Relaxed crystal structures

Cs2PtO2 (Cmcm), relaxed in PBE:
{"group": "Cmcm", "cell": {"a": 10.682, "b": 7.603, "c": 6.405}, "sites": [["Cs", "8g", 0.3186, 0.1533, 0.25], ["Pt", "4c", 0, 0.017, 0.25], ["O", "8e", 0.1236, 0, 0]]}

CsAuO2 (Cmcm), relaxed in PBE:
{"group": "Cmcm", "cell": {"a": 5.393, "b": 12.583, "c": 6.122}, "sites": [["Cs", "4c", 0, 0.3093, 0.25], ["Au", "4c", 0, 0.0019, 0.25], ["O", "8f", 0, 0.1057, -0.0037]]}

CsAuO2 (Pnma), relaxed in PBE:
{"group": "Pnma", "cell": {"a": 10.26, "b": 6.122, "c": 6.754}, "sites": [["Cs", "4c", 0.1518, 0.25, 0.5245], ["Au", "4c", 0.001, 0.25, 0.0027], ["O", "8d", 0.0486, -0.003, 0.1823]]}

Cs2OsO5 (P63/mmc), no spin, relaxed in PBE:
{"group": "P6_3/mmc", "cell": {"a": 6.707, "c": 9.619}, "sites": [["Cs", "2a", 0, 0, 0], ["Cs", "2d", "1/3", "2/3", 0.75], ["Os", "2c", "1/3", "2/3", 0.25], ["O", "4f", "1/3", "2/3", 0.4382], ["O", "6h", 0.1794, 0.3588, 0.25]]}
